Relaxed structures from a DFT study of the reaction Si-C + H2S → Si-SH + H-C of one molecule with one Si-C bond in hydrogenated amorphous silicon carbonitride (SiCN:H) with 39% H (modelled as Si36N22C28H54)

They can include metastable forms, forms that only their symmetry keeps from distorting, and reference structures, such as a clean host or a free molecule. Many lattices were held, and may come from another functional. Learned potentials proposed many of the starting structures, and made any amorphous part.

A cell of the film with the gas or its products, at a minimum along the reaction's path (28 C, 56 H, 22 N, 1 S and 36 Si atoms), relaxed in r2SCAN+rVV10:
143
Lattice="11.2505 -0.0813 -0.3651 -0.0861 11.3931 0.3412 -0.3669 0.3356 11.7494" pbc="T T T"
Si 7.05 0.39 -0.102
H 9.245 2.798 -0.055
C 9.49 3.868 -0.027
Si 10.957 8.051 0.141
H 3.591 0.815 0.233
H 6.043 1.425 0.258
H 0.122 5.882 0.352
Si 4.081 6.295 0.396
Si 2.533 8.648 0.353
Si 5.432 8.986 0.38
H 9.222 9.595 0.418
N 9.454 8.648 0.694
Si 8.149 7.503 0.932
N 1.009 9.254 0.877
H 9.573 4.171 1.019
N 2.623 7.044 0.994
N -0.045 6.505 1.147
N 3.916 9.394 1.175
H 6.094 5.214 1.358
C 6.617 8.352 1.659
H 8.854 11.181 1.701
C 5.23 5.729 1.798
C 7.774 11.321 1.833
H 9.661 6.226 2.048
Si 1.353 6.698 2.141
H 7.757 0.795 2.158
H 4.648 4.967 2.334
N 8.726 6.572 2.291
Si 0.947 9.562 2.562
H 9.345 9.378 2.789
Si 7.118 9.815 2.756
H -0.047 10.631 2.778
H 11.06 4.59 2.926
Si 5.76 7.126 2.909
Si 3.953 9.322 2.951
N 0.578 7.976 3.13
H 1.993 1.111 3.264
H 4.115 2.985 3.346
N 2.142 5.694 3.272
N 2.42 9.947 3.397
H 5.287 11.372 3.36
H 9.436 4.171 3.452
H 9.671 1.048 3.585
N 4.217 7.687 3.627
C 8.654 9.242 3.64
C 5.449 10.301 3.558
H 1.795 4.817 3.655
C 10.488 4.191 3.764
H 10.799 3.155 3.919
Si 8.607 7.381 3.854
N 6.933 7.032 4.204
C 1.856 0.908 4.331
H 5.284 2.067 4.327
C 4.416 2.739 4.373
C 9.353 0.636 4.549
Si 3.059 6.623 4.451
H 0.854 1.265 4.593
H 6.018 4.939 4.558
H 8.295 0.891 4.695
H 5.483 10.187 4.651
Si 0.339 8 4.834
Si 1.813 10.504 4.938
Si 9.539 10.175 4.954
H 6.575 6.948 5.15
C 10.047 6.988 5.097
H 9.918 1.148 5.338
Si 2.99 1.98 5.284
Si 4.943 4.277 5.31
Si 10.491 5.186 5.345
C 0.101 9.831 5.327
N 1.908 7.489 5.429
N 1.907 3.278 5.55
N 3.624 5.415 5.579
H 8.149 4.736 5.737
H 0.988 2.924 5.807
C 9.057 4.514 6.313
H 9.139 3.421 6.426
Si 2.288 4.636 6.498
H 7.917 9.243 6.554
C 8.999 9.456 6.611
C 2.446 10.005 6.622
H 6.414 2.987 6.731
N 0.693 5.241 6.698
H 5.044 10.712 6.73
N 3.561 1.363 6.841
Si 9.926 7.82 6.84
C 5.569 3.661 6.959
H 6.764 6.054 7.028
Si 2.122 8.105 7.024
Si 0.638 10.026 7.142
H 0.623 5.962 7.421
Si 3.744 11.013 7.406
H 8.893 0.556 7.549
H 4.24 7.428 7.683
Si 4.231 2.69 7.824
C 0.431 8.278 7.819
H 6.301 8.416 7.919
Si 6.3 5.02 8.017
Si 9.092 5.163 8.045
C 3.024 4.138 8.144
Si 9.305 10.555 8.085
N 9.114 6.936 8.158
C 3.301 7.422 8.254
H 6.422 11.187 8.449
H 10.316 4.496 8.519
H 2.166 3.725 8.696
C -0.071 10.729 8.729
H 0.314 0.306 8.798
N 6.029 8.607 8.883
H 6.058 1.761 8.989
H 7.879 3.396 9.05
C 7.734 4.487 9.058
Si 3.589 5.664 9.14
N 5.332 5.871 9.142
N 3.824 10.471 9.055
C 5.006 1.865 9.282
H -0.203 6.205 9.472
Si 0.461 9.042 9.534
C 8.43 9.764 9.524
Si 6.624 10.144 9.483
Si 3.518 8.765 9.571
Si 8.883 7.907 9.66
H 0.789 4.561 9.77
Si 5.935 7.266 9.994
H 4.99 2.57 10.123
S 0.865 5.836 10.175
N 10.536 8.21 10.195
Si 4.258 11.635 10.28
N 1.985 8.992 10.377
H 8.955 10.231 10.364
H 2.508 1.727 10.469
H 7.672 1.365 10.727
Si 7.732 5.079 10.836
C 7.647 6.995 10.872
C 2.902 0.838 10.983
C 3.441 5.194 10.984
C 4.541 7.949 11.008
H 4.328 4.55 11.095
C 5.738 10.73 11.075
H 10.096 4.328 11.24
H 2.586 4.577 11.281
H 1.991 11.528 11.44
H 6.498 4.58 11.503

A cell of the film with the gas or its products, at a minimum along the reaction's path (28 C, 56 H, 22 N, 1 S and 36 Si atoms), relaxed in r2SCAN+rVV10:
143
Lattice="11.2505 -0.0813 -0.3651 -0.0861 11.3931 0.3412 -0.3669 0.3356 11.7494" pbc="T T T"
Si 7.048 0.39 -0.123
H 9.084 2.785 0.072
C 9.385 3.84 0.059
Si 10.942 8.058 0.127
H 3.584 0.818 0.216
H 6.049 1.434 0.231
Si 2.522 8.644 0.329
H -0.014 5.854 0.374
Si 4.084 6.298 0.372
Si 5.426 8.986 0.361
H 9.206 9.604 0.399
N 9.443 8.659 0.678
N 2.597 7.023 0.949
Si 8.141 7.508 0.915
N 1.003 9.249 0.86
H 9.436 4.188 1.093
N -0.076 6.514 1.152
N 3.904 9.378 1.155
H 6.083 5.21 1.344
C 6.609 8.355 1.642
H 8.848 11.188 1.69
C 5.22 5.73 1.78
C 7.767 11.325 1.816
H 9.652 6.24 2.036
H 7.744 0.799 2.14
Si 1.336 6.695 2.126
H 4.633 4.973 2.319
N 8.714 6.58 2.277
Si 0.943 9.566 2.545
Si 7.11 9.819 2.74
H 9.336 9.38 2.773
H -0.052 10.635 2.756
H 11.049 4.595 2.908
Si 5.752 7.129 2.89
Si 3.945 9.323 2.932
N 0.579 7.981 3.113
H 1.98 1.116 3.249
H 4.131 2.982 3.331
N 2.134 5.694 3.252
H 5.276 11.374 3.342
H 9.428 4.177 3.444
N 2.416 9.954 3.377
C 5.44 10.303 3.537
H 9.669 1.053 3.566
H 1.794 4.812 3.633
N 4.207 7.687 3.602
C 8.646 9.247 3.625
C 10.483 4.197 3.75
Si 8.597 7.387 3.84
H 10.793 3.161 3.903
N 6.921 7.037 4.188
C 1.853 0.909 4.317
H 5.295 2.067 4.321
C 4.425 2.736 4.36
Si 3.053 6.623 4.431
C 9.351 0.642 4.53
H 6.026 4.936 4.549
H 0.854 1.265 4.589
H 5.472 10.188 4.631
H 8.294 0.899 4.676
Si 0.332 8.003 4.818
Si 9.535 10.181 4.938
Si 1.81 10.506 4.921
H 6.562 6.956 5.133
C 10.04 6.992 5.078
H 9.918 1.153 5.319
Si 2.993 1.981 5.263
Si 4.947 4.278 5.298
Si 10.488 5.192 5.331
C 0.097 9.835 5.307
N 1.903 7.489 5.408
N 1.913 3.286 5.515
N 3.626 5.418 5.557
H 8.148 4.747 5.737
H 0.992 2.935 5.768
C 9.06 4.523 6.306
H 9.144 3.43 6.419
Si 2.285 4.64 6.472
H 7.915 9.249 6.538
C 8.997 9.462 6.594
C 2.443 10.003 6.604
H 6.402 2.974 6.718
N 0.691 5.236 6.677
H 5.04 10.718 6.716
N 3.553 1.367 6.825
Si 9.92 7.821 6.824
C 5.567 3.659 6.951
H 6.777 6.045 7.005
Si 2.108 8.099 7.006
Si 0.634 10.029 7.125
Si 3.736 11.014 7.389
H 8.893 0.557 7.539
H 0.598 5.864 7.481
H 4.228 7.426 7.655
Si 4.219 2.693 7.811
C 0.424 8.282 7.796
H 6.307 8.42 7.903
Si 6.324 5.015 7.998
Si 9.125 5.177 8.039
C 3.014 4.146 8.123
N 9.099 6.946 8.132
Si 9.303 10.555 8.07
C 3.292 7.42 8.234
H 6.42 11.194 8.44
H 10.364 4.488 8.457
H 2.144 3.768 8.683
C -0.072 10.726 8.717
H 0.311 0.302 8.791
N 6.019 8.612 8.863
H 6.045 1.774 8.988
H 7.907 3.401 9.044
N 3.815 10.472 9.038
C 7.764 4.492 9.051
Si 3.606 5.666 9.099
N 5.343 5.872 9.113
C 4.99 1.869 9.272
Si 3.516 8.764 9.55
Si 0.455 9.03 9.511
C 8.428 9.758 9.507
Si 6.622 10.145 9.468
Si 8.886 7.897 9.637
Si 5.939 7.27 9.973
H 4.963 2.571 10.115
S 0.47 5.752 10.102
N 10.536 8.205 10.182
H 0.906 4.493 10.266
H 8.952 10.226 10.346
Si 4.25 11.633 10.264
H 2.492 1.714 10.45
N 1.981 8.977 10.355
H 7.675 1.351 10.702
Si 7.708 5.079 10.829
C 3.428 5.217 10.942
C 7.646 6.996 10.857
C 2.893 0.831 10.97
H 4.326 4.587 11.04
H 1.323 6.274 11.006
C 4.542 7.949 10.987
C 5.731 10.73 11.059
H 2.588 4.583 11.229
H 10.013 4.23 11.361
H 6.436 4.606 11.443
H 1.985 11.52 11.435

A cell of the film with the gas or its products, at a minimum along the reaction's path (28 C, 56 H, 22 N, 1 S and 36 Si atoms), relaxed in r2SCAN+rVV10:
143
Lattice="11.2505 -0.0813 -0.3651 -0.0861 11.3931 0.3412 -0.3669 0.3356 11.7494" pbc="T T T"
Si 7.013 0.407 -0.11
H 9.236 2.834 -0.109
C 9.478 3.904 -0.063
Si 10.92 8.048 0.124
H 3.586 0.851 0.213
H 6.019 1.472 0.196
H 0.191 5.932 0.25
Si 2.493 8.666 0.366
Si 5.384 9.009 0.4
H 9.21 9.598 0.417
Si 4.069 6.319 0.499
N 9.427 8.651 0.708
N 0.962 9.249 0.884
H 9.597 4.182 0.986
N 2.598 7.068 1.031
Si 8.107 7.53 0.95
N -0.041 6.487 1.078
N 3.873 9.416 1.192
H 6.099 5.263 1.411
C 6.574 8.38 1.68
H 8.792 11.225 1.721
C 7.709 11.357 1.845
C 5.241 5.766 1.873
H 9.599 6.211 2.075
Si 1.308 6.69 2.142
H 7.68 0.836 2.162
N 8.68 6.595 2.31
H 4.661 4.991 2.393
Si 0.88 9.527 2.567
H 9.3 9.42 2.788
Si 7.068 9.846 2.772
H -0.098 10.608 2.785
H 10.985 4.582 2.973
Si 5.743 7.163 2.968
Si 3.906 9.313 2.967
H 2.201 0.949 3.095
N 0.492 7.94 3.131
H 4.175 3.097 3.277
N 2.107 5.69 3.276
N 2.355 9.872 3.4
H 5.217 11.384 3.364
H 9.339 4.219 3.481
H 9.668 1.067 3.558
H 1.78 4.796 3.637
C 8.617 9.275 3.642
C 5.39 10.316 3.574
N 4.185 7.69 3.666
C 10.388 4.206 3.806
Si 8.583 7.414 3.876
H 10.661 3.161 3.97
C 1.943 0.887 4.155
H 5.37 2.169 4.215
H 0.958 1.349 4.264
C 4.475 2.801 4.291
N 6.915 7.089 4.253
C 9.352 0.675 4.53
Si 3.012 6.619 4.469
H 6.009 5.028 4.611
H 8.304 0.961 4.687
H 5.43 10.213 4.668
Si 0.287 7.998 4.844
Si 1.769 10.505 4.914
Si 9.503 10.211 4.955
Si 3.07 1.939 5.136
C 10.003 7.004 5.126
H 6.57 7.01 5.205
H 9.943 1.179 5.307
Si 4.936 4.313 5.311
C 0.06 9.852 5.32
Si 10.447 5.194 5.391
N 1.852 7.475 5.436
N 1.948 3.198 5.462
N 3.577 5.399 5.597
H 1.019 2.831 5.652
H 8.135 4.744 5.926
Si 2.255 4.549 6.448
C 9.079 4.548 6.456
N 3.719 1.237 6.632
H 9.172 3.459 6.596
H 7.878 9.293 6.558
C 8.96 9.506 6.612
C 2.397 10.007 6.592
N 0.674 5.148 6.667
H 5.055 10.439 6.734
H 6.45 3.107 6.761
Si 9.872 7.859 6.858
C 5.531 3.687 6.963
Si 2.054 8.122 7.019
H 6.579 6.125 7.071
Si 0.599 10.06 7.14
Si 3.771 10.914 7.333
H 8.856 0.603 7.552
H 0.577 5.556 7.609
Si 4.28 2.513 7.682
H 4.223 7.498 7.71
C 0.382 8.319 7.819
H 6.245 8.424 7.945
C 2.887 3.727 8.029
Si 6.148 5.082 8.07
Si 9.268 10.6 8.088
Si 9.054 5.271 8.165
N 8.995 7.034 8.158
C 3.275 7.543 8.252
H 6.362 11.186 8.441
H 1.981 3.275 8.456
C -0.107 10.764 8.732
H 0.279 0.338 8.809
H 10.264 4.749 8.831
H 3.365 4.199 8.912
N 5.993 8.621 8.913
H 6.09 1.719 8.981
N 3.789 10.514 9.029
H 7.771 3.484 9.053
C 7.621 4.575 9.082
C 5.025 1.829 9.213
N 5.157 5.907 9.209
Si 3.36 6.01 9.461
Si 0.412 9.063 9.537
C 8.391 9.822 9.537
Si 6.586 10.162 9.491
S 1.144 5.935 9.649
Si 3.467 8.854 9.578
Si 8.825 7.966 9.666
Si 4.325 0.263 9.923
H 4.95 2.615 9.977
Si 5.875 7.286 10.024
N 10.479 8.241 10.187
H 1.064 4.749 10.273
N 1.942 9.052 10.391
H 8.908 10.298 10.376
H 2.505 1.776 10.454
H 7.663 1.34 10.721
Si 7.682 5.126 10.867
C 7.59 7.037 10.894
C 2.892 0.881 10.962
C 4.472 7.965 11.028
C 5.694 10.739 11.08
H 10.066 4.38 11.173
H 4.408 4.568 11.247
C 3.492 5.16 11.16
H 1.976 11.576 11.416
H 2.629 4.568 11.473
H 6.484 4.621 11.591

A cell of the film after the reaction (28 C, 56 H, 22 N, 1 S and 36 Si atoms), relaxed in r2SCAN+rVV10:
143
Lattice="11.2505 -0.0813 -0.3651 -0.0861 11.3931 0.3412 -0.3669 0.3356 11.7494" pbc="T T T"
Si 7.007 0.409 -0.107
H 9.252 2.842 -0.122
C 9.499 3.912 -0.076
Si 10.92 8.045 0.13
H 3.586 0.853 0.217
H 6.012 1.472 0.201
H 0.198 5.924 0.265
Si 2.492 8.669 0.374
Si 5.379 9.01 0.406
H 9.219 9.605 0.431
Si 4.065 6.312 0.514
N 9.428 8.653 0.711
N 0.959 9.25 0.89
H 9.632 4.184 0.973
N 2.6 7.075 1.046
Si 8.105 7.536 0.957
N -0.041 6.488 1.087
N 3.872 9.421 1.201
H 6.1 5.268 1.425
C 6.572 8.385 1.687
H 8.789 11.231 1.722
C 7.706 11.362 1.848
C 5.242 5.77 1.888
H 9.597 6.217 2.082
H 7.678 0.842 2.163
Si 1.306 6.692 2.151
N 8.678 6.602 2.318
H 4.666 4.994 2.409
Si 0.878 9.53 2.572
H 9.299 9.427 2.791
Si 7.065 9.853 2.777
H -0.101 10.611 2.793
H 10.995 4.607 2.988
Si 5.741 7.169 2.979
Si 3.904 9.318 2.975
H 2.199 0.957 3.101
N 0.491 7.945 3.14
H 4.186 3.103 3.285
N 2.105 5.696 3.288
N 2.352 9.876 3.406
H 5.214 11.39 3.369
H 9.35 4.244 3.491
H 9.675 1.081 3.553
H 1.795 4.791 3.637
C 8.616 9.284 3.646
C 5.388 10.323 3.58
N 4.183 7.696 3.678
C 10.398 4.229 3.818
Si 8.582 7.422 3.881
H 10.67 3.182 3.979
C 1.946 0.893 4.162
H 5.38 2.181 4.229
H 0.961 1.356 4.275
C 4.482 2.809 4.3
N 6.915 7.099 4.264
C 9.355 0.69 4.524
Si 3.009 6.623 4.479
H 6.006 5.041 4.626
H 8.307 0.978 4.677
H 5.429 10.22 4.674
Si 0.283 8.006 4.85
Si 1.768 10.512 4.919
Si 9.501 10.226 4.955
Si 3.076 1.945 5.141
C 10.001 7.016 5.136
H 6.571 7.021 5.216
H 9.943 1.194 5.303
Si 4.935 4.321 5.324
C 0.058 9.861 5.329
Si 10.448 5.208 5.409
N 1.842 7.471 5.447
N 1.957 3.208 5.463
H 1.026 2.844 5.646
N 3.574 5.407 5.611
H 8.134 4.76 5.919
Si 2.26 4.551 6.465
C 9.071 4.563 6.46
N 3.721 1.238 6.636
H 9.159 3.475 6.605
H 7.871 9.317 6.56
C 8.953 9.529 6.613
C 2.394 10.008 6.598
N 0.667 5.134 6.706
H 5.052 10.435 6.738
H 6.452 3.116 6.772
Si 9.857 7.88 6.859
C 5.531 3.692 6.975
Si 2.049 8.124 7.026
H 6.567 6.132 7.083
Si 0.598 10.068 7.145
Si 3.771 10.914 7.339
H 8.853 0.621 7.562
Si 4.28 2.513 7.69
H 0.508 5.304 7.702
H 4.208 7.485 7.718
C 0.371 8.327 7.833
C 2.889 3.726 8.038
H 6.239 8.421 7.955
Si 6.14 5.089 8.084
Si 9.262 10.617 8.093
Si 9.041 5.297 8.164
N 8.976 7.059 8.157
C 3.261 7.537 8.262
H 6.356 11.186 8.444
H 1.988 3.284 8.485
C -0.11 10.781 8.734
H 0.278 0.357 8.804
H 10.277 4.816 8.815
H 3.377 4.212 8.907
N 5.989 8.622 8.922
H 6.088 1.718 8.99
H 0.657 6.679 8.978
N 3.787 10.513 9.033
H 7.777 3.497 9.057
C 7.622 4.587 9.089
C 5.023 1.827 9.22
N 5.151 5.911 9.226
Si 3.347 6.019 9.493
C 8.389 9.835 9.543
Si 6.58 10.165 9.496
Si 3.46 8.854 9.584
Si 0.408 9.093 9.552
Si 8.819 7.98 9.673
Si 4.319 0.262 9.928
S 1.191 5.803 9.858
H 4.945 2.614 9.983
Si 5.87 7.287 10.035
N 10.481 8.239 10.188
N 1.938 9.068 10.4
H 8.901 10.312 10.385
H 2.498 1.774 10.461
H 7.656 1.342 10.723
Si 7.692 5.133 10.876
C 7.59 7.046 10.902
C 2.888 0.881 10.969
C 4.463 7.963 11.037
H 10.081 4.385 11.147
C 5.689 10.738 11.085
C 3.491 5.147 11.184
H 4.399 4.542 11.271
H 1.974 11.575 11.428
H 2.614 4.561 11.478
H 6.498 4.627 11.605

A cell of the film with the gas or its products, at a minimum along the reaction's path (28 C, 56 H, 22 N, 1 S and 36 Si atoms), relaxed in r2SCAN+rVV10:
143
Lattice="11.2074 -0.1609 0 -0.1613 11.5685 -0.4409 -0.002 -0.445 11.0987" pbc="T T T"
C 5.504 8.371 -0.236
C 0.997 7.935 -0.136
Si 3.727 2.151 0.017
N 8.124 6.896 0.016
N 3.419 3.847 0.191
H 0.075 8.447 0.178
N 6.494 10.968 0.271
C 5.623 2.375 0.404
Si 7.583 5.304 0.405
Si 4.718 6.83 0.446
H 8.685 7.352 0.73
H 1.552 7.615 0.74
H 10.015 10.568 0.705
H 6.222 0.308 0.755
N 5.831 5.448 0.781
N 9.006 10.53 0.821
Si 2.797 11.049 0.873
H 9.845 5.131 0.958
Si 5.747 9.66 1.033
Si 4.916 3.996 1.145
N 3.131 1.215 1.347
H 5.931 1.797 1.284
H 0.573 11.278 1.448
C 8.984 4.882 1.598
H 3.08 8.054 1.744
N 4.234 10.252 1.686
H 9.081 3.827 1.865
H 0.25 2.215 1.966
C 3.716 7.195 1.954
C 1.358 10.756 2.003
N 6.998 9.096 2.069
H 1.076 9.698 2.089
H 3.08 6.334 2.177
Si 8.502 9.868 2.384
H 9.066 5.491 2.503
H 3.088 4.321 2.634
H 6.843 8.236 2.589
H 10.381 11.007 2.641
C 3.99 3.706 2.746
H 0.073 4.726 2.678
H 9.465 8.774 2.705
H 4.296 7.439 2.839
Si 3.39 1.952 2.959
H 7.015 5.09 3.232
H 5.676 1.287 3.343
Si 0.374 2.531 3.417
Si 4.403 10.753 3.357
N 0.424 4.249 3.503
S 7.206 3.801 3.551
H 4.444 3.981 3.694
C 4.724 1.003 3.812
H 1.234 7.195 3.783
H 5.736 7.446 3.887
N 8.417 10.836 3.938
C 1.919 1.754 4.141
H 9.337 2.166 4.106
Si 1.692 -0.16 4.201
H 3.815 6.085 4.199
N 10.221 1.692 4.299
N 5.748 10.093 4.315
N 2.919 10.537 4.279
Si 10.159 -0.037 4.391
H 6.18 3.864 4.427
H 7.148 1.828 4.707
C 1.286 6.829 4.819
N 0.173 11.143 4.871
Si 0.487 5.13 4.983
Si 5.674 8.469 4.968
Si 7.062 11.072 5.042
H 5.02 4.683 5.085
H 9.363 5.793 5.055
Si 3.102 6.782 5.268
H 8.126 8.205 5.312
H 0.732 7.554 5.431
Si 4.944 1.283 5.634
C 6.801 1.34 5.619
C 9.999 5.195 5.72
C 3.977 8.383 5.797
Si 2.16 2.545 5.894
H 9.512 4.224 5.854
C 7.262 7.964 5.947
Si 3.347 10.177 5.91
N 1.492 4.163 6.014
H 7.2 6.871 6.045
H 7.258 4.592 6.103
C 3.97 2.635 6.48
Si 4.807 4.377 6.538
H 9.469 1.893 6.554
N 4.626 -0.089 6.744
H 10.028 5.701 6.692
C 6.671 4.165 6.923
C 3.601 5.834 6.903
C 7.245 10.664 6.923
Si 0.694 -0.118 7.023
H 0.129 2.174 6.955
Si 7.189 2.347 7.138
C 1.086 1.685 7.189
C 2.015 10.429 7.191
Si 1.992 5.038 7.433
Si 4.133 7.531 7.433
H 1.566 9.444 7.353
H 10.093 9.717 7.43
C 8.942 1.866 7.515
Si 7.138 8.891 7.56
H 1.006 6.127 7.686
C 10.286 10.775 7.662
H 6.944 4.745 7.81
Si 5.808 -0.172 8.029
N 5.617 8.169 8.05
Si 8.795 0.123 8.232
H 9.495 2.478 8.235
Si 4.401 2.24 8.283
C 6.107 1.589 8.479
H 10.716 10.761 8.679
N 4.633 3.888 8.838
N 2.007 3.983 8.825
N 3.222 8.138 8.823
H 0.649 8.774 8.792
Si 2.911 11.035 8.803
Si 1.553 2.281 8.88
C 4.728 10.609 9.013
H 6.823 6.282 9.111
H 7.796 4.03 9.208
H 5.547 4.079 9.243
H 9.073 8.605 9.207
C 8.004 8.859 9.294
C 3.107 1.331 9.39
Si 4.759 8.805 9.402
H 3.364 6.649 9.701
Si 1.794 8.617 9.717
H 0.44 2.088 9.855
Si 3.326 4.343 9.888
C 8.343 0.461 10.071
Si 6.96 1.865 10.136
Si 7.145 7.379 10.064
C 7.873 3.542 10.184
H 5.116 -0.334 10.319
H 8.948 3.322 10.276
N 2.325 10.187 10.314
N 3.548 5.911 10.386
H 0.689 6.589 10.416
H 9.255 0.93 10.485
Si 7.972 10.393 10.535

A cell of the film after the reaction (28 C, 56 H, 22 N, 1 S and 36 Si atoms), relaxed in r2SCAN+rVV10:
143
Lattice="11.2074 -0.1609 0 -0.1613 11.5685 -0.4409 -0.002 -0.445 11.0987" pbc="T T T"
C 5.626 8.421 -0.308
N 8.391 6.969 -0.184
Si 3.898 2.199 0.079
C 1.3 8.032 0.069
Si 7.872 5.378 0.215
C 5.825 2.307 0.266
N 3.768 3.921 0.341
Si 4.92 6.844 0.317
N 6.582 10.996 0.289
N 6.118 5.522 0.384
H 0.353 8.482 0.4
H 9.019 7.427 0.469
H 6.252 0.303 0.658
H 10.061 10.403 0.656
N 9.051 10.454 0.775
Si 5.45 4.024 0.885
H 1.963 7.919 0.927
Si 2.837 11.127 0.877
Si 5.789 9.683 1.006
H 6.233 1.811 1.155
H 10.013 5.259 1.266
N 3.181 1.309 1.374
H 0.598 11.41 1.463
C 9.015 4.982 1.645
N 4.255 10.282 1.657
H 9.027 3.927 1.923
H 3.2 6.321 1.905
C 4.116 6.913 1.977
N 6.996 9.061 2.05
H 1.084 9.798 2.029
C 1.376 10.855 2.002
H 0.185 2.376 2.096
H 3.838 7.916 2.314
Si 8.518 9.792 2.342
H 2.249 4.128 2.39
H 8.814 5.579 2.542
H 6.816 8.206 2.567
H 9.462 8.677 2.644
H 10.41 10.811 2.694
S 6.332 3.796 2.85
H 3.928 4.474 2.768
H 4.729 6.467 2.752
Si 3.202 2.009 3.038
C 3.088 3.861 3.038
H 10.852 4.555 3.065
H 6.377 5.092 3.203
H 5.523 1.352 3.288
Si 4.354 10.795 3.338
Si 0.226 2.532 3.58
C 4.6 1.065 3.807
N 0.084 4.228 3.841
H 5.674 7.487 3.852
N 8.405 10.719 3.908
H 1.018 7.179 3.975
H 9.18 1.91 4.06
H 2.812 4.144 4.053
Si 1.652 -0.166 4.247
H 3.598 6.201 4.155
N 10.095 1.53 4.302
C 1.782 1.721 4.256
N 5.703 10.127 4.264
N 2.893 10.534 4.287
Si 10.148 -0.186 4.418
H 7.047 1.901 4.577
H 4.868 4.635 4.849
Si 5.629 8.501 4.922
N 0.163 11.078 4.936
C 1.15 6.84 5.015
Si 7.044 11.079 4.956
H 8.091 8.212 5.188
Si 0.362 5.132 5.275
Si 3.002 6.837 5.315
C 6.79 1.353 5.489
H 9.275 5.803 5.532
Si 4.925 1.312 5.61
H 0.619 7.567 5.645
H 7.198 4.493 5.775
C 3.954 8.411 5.801
C 7.248 7.989 5.857
Si 3.35 10.201 5.921
Si 2.127 2.537 5.99
H 7.168 6.899 5.97
N 1.471 4.158 6.183
C 9.97 5.259 6.184
Si 4.794 4.385 6.302
H 9.519 1.848 6.448
H 9.501 4.306 6.447
C 3.966 2.658 6.485
N 4.634 -0.06 6.721
C 6.67 4.153 6.678
C 7.26 10.688 6.832
C 3.648 5.837 6.883
Si 7.222 2.35 6.994
Si 0.717 -0.131 7.078
H 0.145 2.176 7.125
H 10.089 5.848 7.101
C 2.061 10.463 7.243
C 1.104 1.672 7.309
H 10.105 9.687 7.335
C 8.973 1.846 7.398
Si 4.181 7.543 7.413
H 1.631 9.475 7.44
H 7.005 4.817 7.485
Si 7.174 8.923 7.468
Si 2.088 5.035 7.555
C 10.295 10.726 7.641
H 1.137 6.138 7.87
Si 5.849 -0.138 7.97
N 5.672 8.193 7.985
Si 8.827 0.107 8.144
H 9.519 2.468 8.114
Si 4.489 2.312 8.281
C 6.191 1.625 8.383
H 10.658 10.66 8.68
N 3.301 8.169 8.823
Si 2.998 11.093 8.825
N 4.754 3.906 8.895
H 0.713 8.728 8.906
Si 1.651 2.28 8.984
N 2.136 3.974 8.956
H 6.924 6.332 9.023
C 4.815 10.642 8.98
H 8.026 4.01 9.071
H 9.14 8.69 9.087
H 5.698 4.152 9.178
C 8.067 8.917 9.188
Si 4.854 8.838 9.349
C 3.234 1.39 9.453
H 3.442 6.653 9.658
Si 1.914 8.651 9.774
C 8.434 0.446 9.989
Si 7.124 1.862 9.997
H 0.564 2.088 9.99
Si 3.496 4.356 9.973
Si 7.28 7.426 9.966
H 9.177 3.255 10.129
C 8.113 3.532 10.059
H 5.228 -0.3 10.276
N 2.408 10.252 10.319
H 9.365 0.902 10.37
N 3.638 5.956 10.379
Si 8.033 10.397 10.49
H 1.074 6.588 10.78
